Relaxed structures: Mg2CuInS4

In Mg2CuInS4, one S atom in 16 was replaced by Cl or Bi. All runs used one cell of 32 atoms, in which the atoms and the lattice relaxed.

Cl substituting for S in Mg2CuInS4 (I-42m), 1 in 16, relaxed in r2SCAN:
32
Lattice="5.6393 -5.6393 -0.04 -5.6232 -5.6232 0 0.0476 -5.6708 -11.2775" pbc="T T T"
In -2.765 -8.481 -11.259
In 2.904 -8.527 -11.272
Cu 0.056 -5.679 -11.202
S 1.389 -12.636 -9.969
S -1.25 -9.996 -10.001
S 4.355 -9.978 -9.884
S 1.43 -7.054 -9.909
Mg 0.118 -14.129 -8.498
Mg 2.883 -11.364 -8.498
Mg -2.71 -11.291 -8.523
Mg 0.045 -8.536 -8.523
S -1.376 -12.777 -7.066
S 1.53 -9.87 -7.066
S -3.976 -9.78 -7.112
S -1.467 -7.27 -7.112
Cu 2.549 -8.172 -5.971
In 0.006 -5.629 -5.78
In 0.034 -11.28 -5.654
Cu -2.763 -8.483 -5.63
S -1.422 -9.824 -4.275
S 1.499 -7.123 -4.27
S -4.121 -7.126 -4.249
Cl -1.626 -3.997 -3.878
Mg 0.033 -8.46 -2.86
Mg 2.837 -5.656 -2.86
Mg -2.895 -5.677 -2.688
Mg 0.054 -2.728 -2.688
S 1.314 -9.919 -1.355
S -1.327 -7.014 -1.412
S 4.296 -6.938 -1.355
S 1.391 -4.296 -1.412
Cu 0.028 -5.651 -0.085

Cl substituting for S in Mg2CuInS4 (I-42m), 1 in 16, relaxed in PBEsol:
32
Lattice="5.6112 -5.6112 -0.0347 -5.5975 -5.5975 0 0.0412 -5.6387 -11.2132" pbc="T T T"
In 2.877 -8.474 -11.205
In -2.757 -8.438 -11.19
Cu 0.052 -5.649 -11.142
S 1.361 -12.556 -9.923
S -1.239 -9.956 -9.948
S 1.4 -6.998 -9.855
S 4.338 -9.936 -9.841
Mg -2.707 -11.229 -8.464
Mg 0.034 -8.488 -8.464
Mg 0.109 -14.057 -8.449
Mg 2.862 -11.304 -8.449
S -1.388 -12.723 -7.013
S 1.528 -9.807 -7.013
S -3.956 -9.708 -7.046
S -1.487 -7.239 -7.046
Cu 2.544 -8.141 -5.92
In 0.016 -5.613 -5.752
In 0.027 -11.222 -5.619
Cu -2.76 -8.435 -5.575
S -1.433 -9.762 -4.256
S -4.094 -7.101 -4.237
S 1.499 -7.097 -4.247
Cl -1.619 -3.979 -3.922
Mg 0.031 -8.422 -2.835
Mg 2.825 -5.628 -2.835
Mg -2.876 -5.646 -2.684
Mg 0.049 -2.722 -2.684
S -1.311 -6.966 -1.39
S 1.368 -4.286 -1.39
S 1.3 -9.885 -1.332
S 4.287 -6.897 -1.332
Cu 0.025 -5.622 -0.086

Bi substituting for S in Mg2CuInS4 (I-42m), 1 in 16, spin-polarized, relaxed in r2SCAN:
32
Lattice="5.6546 -5.6546 -0.0097 -5.6493 -5.6493 0 0.0124 -5.6617 -11.3139" pbc="T T T"
In 2.927 -8.576 -11.236
Cu 0.017 -5.667 -11.206
S -1.326 -9.973 -10.041
S 1.37 -12.669 -9.94
S 1.412 -7.061 -9.946
S 4.355 -10.004 -9.813
Mg -2.775 -11.29 -8.578
Mg -0.009 -8.523 -8.578
Mg 0.087 -14.153 -8.463
Mg 2.854 -11.386 -8.463
S -1.416 -12.731 -7.123
S -4.071 -9.865 -7.103
S 1.432 -9.882 -7.123
S -1.433 -7.227 -7.103
Cu 2.594 -8.244 -5.99
Cu -2.796 -8.502 -5.694
In -0.02 -5.629 -5.739
In 0.023 -11.322 -5.629
S -1.453 -9.845 -4.288
S -4.134 -7.165 -4.285
S 1.464 -7.113 -4.318
Bi -1.67 -3.98 -4.24
Mg 0.007 -8.478 -2.865
Mg 2.829 -5.656 -2.865
Mg -2.977 -5.798 -2.598
Mg 0.148 -2.672 -2.598
S 1.261 -9.937 -1.31
S -1.33 -7.074 -1.339
S 4.287 -6.91 -1.31
S 1.424 -4.32 -1.339
In 2.815 -8.464 -0.027
Cu 0.034 -5.684 -0.029

Bi substituting for S in Mg2CuInS4 (I-42m), 1 in 16, spin-polarized, relaxed in PBEsol (doubtful):
32
Lattice="5.586 -5.586 -0.0042 -5.6105 -5.6105 0 -0.008 -5.6024 -11.3399" pbc="T T T"
In 2.879 -8.49 -11.258
Cu -0.003 -5.608 -11.227
S -1.335 -9.886 -10.081
S 1.305 -12.526 -9.971
S 1.364 -6.975 -9.979
S 4.299 -9.909 -9.828
Mg -2.785 -11.179 -8.605
Mg -0.042 -8.436 -8.605
Mg 0.047 -14.008 -8.479
Mg 2.787 -11.268 -8.479
S -1.452 -12.609 -7.132
S -4.047 -9.759 -7.096
S 1.388 -9.768 -7.132
S -1.462 -7.174 -7.096
Cu 2.555 -8.166 -6.022
In -0.043 -5.567 -5.772
Cu -2.799 -8.422 -5.692
In -0.008 -11.213 -5.639
S 1.459 -7.07 -4.358
S -1.484 -9.737 -4.307
S -4.1 -7.121 -4.3
Bi -1.682 -3.928 -4.238
Mg -0.013 -8.399 -2.877
Mg 2.789 -5.598 -2.877
Mg -2.966 -5.753 -2.587
Mg 0.143 -2.645 -2.587
S 1.197 -9.847 -1.289
S -1.314 -7.004 -1.32
S 4.237 -6.808 -1.289
S 1.394 -4.296 -1.32
In 2.763 -8.374 -0.034
Cu 0.02 -5.631 -0.031
